Relaxed structures from a DFT study of one Hf atom on free-standing monolayer 1H-MoSe2 with two Se vacancies, one in each face and as close as they can be

They can include metastable forms and reference structures, such as a clean host or a free molecule. Learned potentials proposed many of the starting structures, and made any amorphous part.

A slab (HfMo27Se52, net moment 2 μB), relaxed in r2SCAN+rVV10:
80
Lattice="14.8664 8.5831 0 -14.8664 8.5831 0 0 0 17" pbc="T T F"
Se -1.604 2.834 6.724
Se 1.603 2.829 6.729
Se -11.615 8.558 6.729
Se 11.61 8.556 6.724
Se -1.653 14.36 6.724
Se 1.652 14.36 6.724
Se -4.941 2.852 6.776
Se 4.939 2.852 6.779
Se -9.919 5.727 6.782
Se -6.604 5.721 6.783
Se -3.296 5.705 6.78
Se 0 5.714 6.781
Se 3.294 5.703 6.783
Se 6.602 5.72 6.784
Se 9.917 5.726 6.782
Se -8.281 8.585 6.783
Se -4.957 8.584 6.791
Se -1.654 8.588 6.782
Se 1.652 8.587 6.783
Se 4.955 8.582 6.791
Se 8.277 8.584 6.782
Se -6.612 11.441 6.784
Se 6.61 11.441 6.783
Se -3.294 11.461 6.781
Se -0.002 11.462 6.776
Se 3.293 11.46 6.781
Mo -1.567 0.905 8.358
Mo 1.56 0.901 8.366
Mo -6.599 3.809 8.438
Mo -3.275 3.78 8.422
Mo 0 3.774 8.412
Mo 3.273 3.779 8.426
Mo 6.598 3.809 8.439
Mo -11.599 6.697 8.413
Mo -8.265 6.677 8.436
Mo -4.948 6.665 8.441
Mo -1.651 6.671 8.435
Mo 1.649 6.671 8.436
Mo 4.947 6.665 8.443
Mo 8.263 6.677 8.436
Mo 11.598 6.697 8.411
Mo -9.958 9.529 8.426
Mo -6.622 9.536 8.443
Mo -3.3 9.549 8.442
Mo -0.001 9.547 8.437
Mo 3.298 9.549 8.442
Mo 6.619 9.535 8.442
Mo 9.956 9.529 8.423
Mo -4.953 12.402 8.436
Mo -1.637 12.442 8.423
Mo 1.635 12.441 8.422
Mo 4.951 12.402 8.435
Mo -0.001 15.356 8.356
Se -4.933 2.848 10.079
Se -1.596 2.752 10.082
Se 1.592 2.75 10.086
Se 4.932 2.848 10.082
Se -9.937 5.736 10.076
Se -6.608 5.719 10.095
Se -3.29 5.691 10.088
Se -0.001 5.694 10.076
Se 3.288 5.692 10.09
Se 6.607 5.72 10.096
Se 9.935 5.737 10.075
Se -11.69 8.587 10.087
Se -8.294 8.585 10.09
Se -4.956 8.583 10.093
Se -1.65 8.584 10.095
Se 1.648 8.585 10.095
Se 4.954 8.583 10.093
Se 8.292 8.586 10.089
Se 11.687 8.589 10.085
Se -6.61 11.446 10.096
Se 6.609 11.446 10.095
Se -3.285 11.472 10.088
Se -0.001 11.47 10.079
Se 3.283 11.472 10.088
Se -1.586 14.412 10.085
Se 1.584 14.409 10.082
Hf -0.016 17.154 10.276

A slab (HfMo27Se52), relaxed in r2SCAN+rVV10:
80
Lattice="14.8664 8.5831 0 -14.8664 8.5831 0 0 0 17" pbc="T T F"
Se -1.605 2.855 6.724
Se 1.602 2.856 6.723
Se -11.614 8.579 6.724
Se 11.611 8.579 6.724
Se -1.65 14.387 6.726
Se 1.647 14.387 6.727
Se -4.941 2.876 6.776
Se 4.939 2.876 6.775
Se -9.92 5.75 6.78
Se -6.604 5.744 6.782
Se -3.296 5.727 6.78
Se -0.001 5.738 6.779
Se 3.294 5.728 6.78
Se 6.602 5.744 6.781
Se 9.917 5.749 6.779
Se -8.28 8.608 6.78
Se -4.957 8.607 6.79
Se -1.654 8.612 6.782
Se 1.652 8.612 6.782
Se 4.954 8.607 6.79
Se 8.278 8.608 6.78
Se -6.612 11.464 6.782
Se -3.293 11.485 6.78
Se -0.001 11.486 6.776
Se 3.291 11.485 6.781
Se 6.609 11.465 6.782
Mo -1.565 0.926 8.358
Mo 1.562 0.928 8.357
Mo -6.6 3.833 8.437
Mo -3.275 3.801 8.422
Mo -0.002 3.797 8.409
Mo 3.272 3.802 8.421
Mo 6.597 3.833 8.436
Mo -11.6 6.72 8.411
Mo -8.266 6.701 8.434
Mo -4.949 6.689 8.441
Mo -1.651 6.694 8.434
Mo 1.649 6.694 8.434
Mo 4.946 6.689 8.44
Mo 8.264 6.7 8.434
Mo 11.597 6.72 8.411
Mo -9.959 9.553 8.422
Mo -6.622 9.558 8.441
Mo -3.3 9.572 8.441
Mo -0.001 9.571 8.437
Mo 3.297 9.573 8.441
Mo 6.619 9.559 8.441
Mo 9.956 9.552 8.422
Mo -4.953 12.425 8.434
Mo 4.95 12.426 8.435
Mo -1.637 12.466 8.423
Mo 1.634 12.466 8.424
Mo -0.002 15.387 8.362
Se -1.593 2.773 10.083
Se 1.592 2.774 10.082
Se -4.934 2.871 10.078
Se 4.931 2.872 10.078
Se -6.609 5.743 10.094
Se -3.29 5.714 10.087
Se -0.001 5.717 10.074
Se 3.288 5.714 10.087
Se 6.607 5.743 10.093
Se -9.937 5.76 10.075
Se 9.934 5.76 10.074
Se -11.69 8.612 10.082
Se -8.295 8.61 10.087
Se -4.957 8.607 10.092
Se -1.651 8.607 10.094
Se 1.649 8.607 10.094
Se 4.954 8.607 10.092
Se 8.292 8.609 10.087
Se 11.687 8.611 10.083
Se -6.611 11.469 10.094
Se -3.285 11.496 10.088
Se -0.001 11.494 10.079
Se 3.283 11.496 10.088
Se 6.608 11.469 10.094
Se -1.587 14.435 10.083
Se 1.584 14.436 10.084
Hf -0.001 0.033 10.277

A slab (HfMo27Se52, net moment 2 μB), relaxed in r2SCAN+rVV10:
80
Lattice="14.8664 8.5831 0 -14.8664 8.5831 0 0 0 17" pbc="T T F"
Se -3.278 5.939 6.746
Se -11.395 8.416 6.737
Se 8.053 8.428 6.743
Se -1.64 3.011 6.81
Se 6.522 5.621 6.836
Se -6.533 5.695 6.844
Se 0.006 5.807 6.793
Se -8.179 8.546 6.835
Se 4.878 8.505 6.848
Se 11.423 8.538 6.795
Se 1.65 8.603 6.839
Se -4.915 8.666 6.844
Se -1.614 8.69 6.841
Se 3.335 11.436 6.837
Se 6.65 11.375 6.844
Se -6.608 11.45 6.841
Se -3.243 11.549 6.849
Se 0.04 11.524 6.846
Se 5.074 14.22 6.837
Se 1.749 14.35 6.806
Se 1.496 2.526 6.886
Se 3.226 5.588 6.861
Se 9.912 5.726 6.866
Se -9.968 11.354 6.852
Se 9.988 11.38 6.908
Se -1.46 14.51 6.879
Hf -0.479 1.108 8.5
Mo 3.201 3.641 8.5
Mo 0.016 3.993 8.5
Mo -3.256 4.231 8.5
Mo -8.17 6.637 8.5
Mo 4.882 6.578 8.5
Mo 8.152 6.606 8.5
Mo -4.91 6.748 8.5
Mo 1.624 6.686 8.5
Mo -1.631 6.775 8.5
Mo -12.916 9.134 8.5
Mo 9.563 9.236 8.5
Mo -9.84 9.442 8.5
Mo 6.549 9.446 8.5
Mo 3.286 9.531 8.5
Mo -6.575 9.555 8.5
Mo -3.259 9.631 8.5
Mo 0.033 9.61 8.5
Mo 11.801 10.325 8.5
Mo -8.307 12.326 8.5
Mo 5.019 12.331 8.5
Mo -4.95 12.414 8.5
Mo 1.715 12.43 8.5
Mo 8.287 12.366 8.5
Mo -1.573 12.521 8.5
Mo 3.441 15.173 8.5
Mo -3.25 15.275 8.5
Mo 0.33 15.437 8.5
Se 1.496 2.526 10.114
Se 3.226 5.588 10.139
Se 9.912 5.726 10.134
Se -9.968 11.354 10.148
Se 9.988 11.38 10.092
Se -1.46 14.51 10.121
Se -1.64 3.01 10.19
Se 6.522 5.621 10.164
Se -6.533 5.695 10.156
Se 0.006 5.807 10.207
Se -8.179 8.546 10.165
Se 4.878 8.505 10.152
Se 11.423 8.538 10.205
Se 1.65 8.603 10.161
Se -4.915 8.666 10.156
Se -1.614 8.69 10.159
Se 3.335 11.436 10.163
Se 6.65 11.375 10.156
Se -6.608 11.45 10.159
Se -3.243 11.549 10.151
Se 0.04 11.524 10.154
Se 5.074 14.22 10.163
Se 1.749 14.35 10.194
Se -3.278 5.939 10.254
Se -11.395 8.416 10.263
Se 8.052 8.428 10.257

A slab (HfMo27Se52), relaxed in r2SCAN+rVV10:
80
Lattice="14.8664 8.5831 0 -14.8664 8.5831 0 0 0 17" pbc="T T F"
Se -11.261 8.463 6.661
Se 11.257 8.464 6.661
Se -6.549 5.695 6.838
Se -3.268 5.694 6.846
Se 3.265 5.692 6.846
Se 6.546 5.694 6.838
Se -0.001 5.79 6.771
Se -8.098 8.541 6.822
Se 8.095 8.54 6.821
Se -4.872 8.581 6.838
Se -1.629 8.62 6.843
Se 1.627 8.62 6.843
Se 4.869 8.579 6.838
Se -6.592 11.426 6.836
Se 6.59 11.425 6.835
Se -3.274 11.5 6.843
Se 3.273 11.499 6.843
Se -1.627 2.748 6.852
Se 1.624 2.744 6.852
Se -9.843 5.688 6.852
Se 9.843 5.689 6.852
Se -9.886 11.41 6.858
Se 9.883 11.411 6.858
Se -0.001 11.538 6.855
Se -1.63 14.477 6.856
Se 1.633 14.474 6.854
Hf -0.003 1.234 8.501
Mo -3.304 3.787 8.5
Mo 3.3 3.784 8.5
Mo -0.001 4.016 8.5
Mo -11.47 6.713 8.5
Mo -8.172 6.655 8.5
Mo -4.901 6.667 8.5
Mo -1.619 6.694 8.5
Mo 1.617 6.693 8.5
Mo 4.898 6.665 8.5
Mo 8.169 6.655 8.5
Mo 11.469 6.716 8.5
Mo -12.492 9.436 8.5
Mo 12.483 9.443 8.5
Mo -9.726 9.451 8.5
Mo -6.514 9.521 8.5
Mo 6.511 9.52 8.5
Mo 9.722 9.451 8.5
Mo -3.26 9.578 8.5
Mo -0.001 9.6 8.5
Mo 3.257 9.577 8.5
Mo -8.252 12.375 8.5
Mo -4.968 12.383 8.5
Mo 4.966 12.382 8.5
Mo 8.249 12.375 8.5
Mo -1.65 12.509 8.5
Mo 1.649 12.507 8.5
Mo 0.005 15.44 8.5
Se -1.628 2.749 10.149
Se 1.624 2.745 10.149
Se -9.843 5.688 10.148
Se 9.842 5.689 10.147
Se -9.886 11.41 10.142
Se 9.883 11.411 10.141
Se -0.001 11.538 10.144
Se -1.63 14.476 10.144
Se 1.633 14.474 10.146
Se -6.549 5.695 10.162
Se -3.268 5.694 10.154
Se 3.265 5.692 10.153
Se 6.546 5.694 10.162
Se -0.001 5.79 10.23
Se -8.098 8.541 10.178
Se 8.095 8.54 10.178
Se -4.872 8.581 10.161
Se -1.629 8.62 10.156
Se 1.627 8.62 10.156
Se 4.869 8.579 10.161
Se -6.592 11.426 10.164
Se 6.59 11.425 10.164
Se -3.274 11.5 10.156
Se 3.273 11.499 10.156
Se -11.261 8.463 10.339
Se 11.257 8.464 10.34
